Relaxed surfaces of HfSn2 (P6222)

Miller indices refer to the conventional cell with roughly a = 5.5 Å, c = 7.6 Å. A slab's termination, or an adsorbate's site, needn't be the most stable one. Unless it was free, the lattice is the bulk crystal's, which may come from another functional.

A (11-21) slab (9 Hf and 18 Sn atoms), relaxed in RPBE:
27
Lattice="9.5558 0 0 4.6542 8.3458 0 0 0 21.1503" pbc="T T F"
Sn 10.606 7.342 7.517
Sn 4.317 1.732 7.598
Sn 10.188 2.389 7.785
Sn 7.274 7.627 7.835
Hf 2.764 4.559 8.017
Sn 5.864 4.335 8.074
Hf 8.813 5.048 8.154
Sn 4.135 7.177 8.262
Hf 7.383 1.505 8.41
Sn 2.703 2.483 10.229
Sn 10.637 5.435 10.399
Hf 9.083 8.134 10.377
Hf 0.739 0.328 10.575
Sn 8.709 3.029 10.575
Sn 6.97 5.991 10.575
Sn 5.669 2.517 10.751
Hf 4.068 5.189 10.773
Sn 12.111 8.009 10.921
Hf 10.687 3.445 12.74
Sn 2.66 0.699 12.888
Hf 6.896 3.921 12.997
Hf 5.614 0.621 13.133
Sn 8.955 6.15 13.077
Sn 5.392 6.522 13.315
Sn 8.548 1.426 13.365
Sn 4.018 3.473 13.633
Sn 11.981 6.233 13.552

A (11-21) slab with H added as an adsorbate (1 H, 9 Hf and 18 Sn atoms), relaxed in RPBE with the first 15 atoms held:
28
Lattice="9.5558 0 0 4.6542 8.3458 0 0 0 21.1503" pbc="T T F"
Sn 4.317 1.732 6.348
Sn 10.606 7.342 6.267
Sn 10.188 2.389 6.535
Sn 7.274 7.627 6.585
Sn 5.864 4.335 6.824
Hf 2.764 4.559 6.767
Hf 8.813 5.048 6.904
Sn 4.135 7.177 7.012
Hf 7.383 1.505 7.16
Sn 2.703 2.483 8.979
Sn 10.637 5.435 9.149
Hf 9.083 8.134 9.127
Hf 0.739 0.328 9.325
Sn 8.709 3.029 9.325
Sn 6.97 5.991 9.325
Hf 4.072 5.211 9.506
Sn 5.67 2.512 9.584
Sn 12.093 8.011 9.653
Hf 10.657 3.456 11.491
Sn 2.739 0.7 11.647
Sn 8.976 6.101 11.831
Hf 6.882 3.686 11.95
Hf 5.723 0.676 12.014
Sn 8.763 1.254 12.038
Sn 5.48 6.459 12.105
Sn 12.016 6.284 12.287
Sn 3.921 3.558 12.396
H 6.378 2.196 13.164

A (11-21) slab with H added as an adsorbate (1 H, 9 Hf and 18 Sn atoms), relaxed in RPBE with the first 15 atoms held:
28
Lattice="9.5558 0 0 4.6542 8.3458 0 0 0 21.1503" pbc="T T F"
Sn 4.317 1.732 6.348
Sn 10.606 7.342 6.267
Sn 10.188 2.389 6.535
Sn 7.274 7.627 6.585
Sn 5.864 4.335 6.824
Hf 2.764 4.559 6.767
Hf 8.813 5.048 6.904
Sn 4.135 7.177 7.012
Hf 7.383 1.505 7.16
Sn 2.703 2.483 8.979
Sn 10.637 5.435 9.149
Hf 9.083 8.134 9.127
Hf 0.739 0.328 9.325
Sn 8.709 3.029 9.325
Sn 6.97 5.991 9.325
Hf 4.064 5.187 9.516
Sn 5.669 2.511 9.575
Sn 12.102 8.019 9.71
Hf 10.716 3.479 11.491
Sn 2.725 0.779 11.62
Hf 6.949 3.966 11.768
Sn 9.012 6.165 11.795
Sn 5.444 6.598 12.023
Hf 5.683 0.64 12.135
Sn 8.611 1.457 12.119
Sn 12.036 6.245 12.337
Sn 4.06 3.562 12.413
H 5.258 0.287 13.927
